Relaxed surfaces of KNaTi2Te4 (P2/c)

Miller indices refer to the conventional cell with roughly a = 8.2 Å, b = 8.3 Å, c = 7.1 Å, beta = 106.7°. A slab's termination, or an adsorbate's site, needn't be the most stable one. Unless it was free, the lattice is the bulk crystal's, which may come from another functional.

A (10-1) slab (4 K, 4 Na, 16 Te and 8 Ti atoms, net moment 8 μB), relaxed in r2SCAN:
32
Lattice="8.2739 0 0 0 9.1692 0 0 0 25.1423" pbc="T T F"
K 7.258 1.02 7.453
Te 1.063 7.355 7.58
Te 5.094 7.509 7.792
Na 3.104 0.992 8.114
Te 5.101 3.71 8.094
Te 1.061 3.726 8.207
Ti 7.183 5.652 8.408
Ti 3.12 5.656 8.494
Na 5.155 8.333 10.843
K 0.981 8.383 10.794
Ti 5.124 3.802 10.92
Ti 0.997 3.67 11.088
Te 7.19 5.712 11.086
Te 3.138 1.788 11.228
Te 7.145 1.803 11.162
Te 3.087 5.74 11.165
Te 5.136 3.738 13.915
Te 1.129 3.722 13.98
Te 5.187 8.954 13.977
Ti 7.277 1.856 14.054
Te 1.084 8.983 14.056
Ti 3.15 1.724 14.222
K 7.293 6.312 14.348
Na 3.119 6.362 14.299
Ti 5.154 9.038 16.649
Ti 1.091 9.043 16.734
Te 7.213 1.799 16.935
Te 3.172 1.816 17.049
Na 5.17 4.533 17.028
Te 3.18 7.185 17.35
Te 7.211 7.34 17.562
K 1.016 4.506 17.689

A (010) slab (4 K, 4 Na, 16 Te and 8 Ti atoms, net moment 8 μB), relaxed in r2SCAN:
32
Lattice="7.0805 0 0 -2.362 7.8619 0 0 0 30.1932" pbc="T T F"
K 1.77 0 7.355
Te 6.174 2.558 7.666
Te 2.085 5.304 7.666
Ti 4.129 3.931 8.665
Na 5.31 0 9.656
Ti 0.589 3.931 9.779
Te 2.814 2.092 10.057
Te -1.636 5.77 10.057
Te -0.58 2.332 11.851
Ti 4.129 3.931 11.874
Te 1.758 5.53 11.851
Na 1.77 0 12.196
K 5.31 0 13.995
Te 2.952 2.406 14.029
Ti 0.589 3.931 13.962
Te 5.307 5.456 14.029
K 1.77 0 16.198
Te -0.589 2.406 16.164
Ti 4.129 3.931 16.232
Te 1.767 5.456 16.164
Na 5.31 0 17.997
Te 2.96 2.332 18.342
Ti 0.589 3.931 18.319
Te 5.299 5.53 18.342
Te 6.355 2.092 20.137
Te 1.904 5.77 20.137
Ti 4.129 3.931 20.414
Na 1.77 0 20.538
Ti 0.589 3.931 21.528
Te 2.634 2.558 22.527
Te -1.455 5.304 22.527
K 5.31 0 22.838

A (011) slab (4 K, 4 Na, 16 Te and 8 Ti atoms, net moment 8 μB), relaxed in r2SCAN:
32
Lattice="8.2091 0 0 2.0373 10.6977 0 0 0 24.868" pbc="T T F"
K 8.828 6.72 7.405
Te 6.569 9.671 7.612
Te 2.464 3.599 7.752
Ti 3.335 1.198 8.56
Te 5.726 5.826 8.873
Na 7.914 2.99 9.186
Te 1.105 0.044 9.364
Ti 4.843 8.501 9.486
Ti 3.655 4.485 10.231
Na 8.499 9.754 10.209
Te 2.521 7.144 10.416
Te 4.964 1.929 10.519
K 7.679 6.048 11.582
Ti 2.597 0.726 11.69
Te 1.53 3.344 11.886
Te 5.936 8.934 11.91
Te 4.641 5.156 12.982
Te 2.273 10.263 12.958
Ti 3.575 7.774 13.178
K 6.702 2.452 13.286
Te 9.417 6.571 14.349
Te 3.651 1.356 14.452
Ti 2.517 4.015 14.638
Na 7.919 9.444 14.659
Ti 1.329 -0.001 15.382
Te 5.067 8.456 15.504
Na 6.467 5.51 15.682
Te 8.655 2.674 15.995
Ti 2.837 7.302 16.308
Te 3.708 4.901 17.116
Te 9.849 9.527 17.256
K 5.553 1.78 17.463
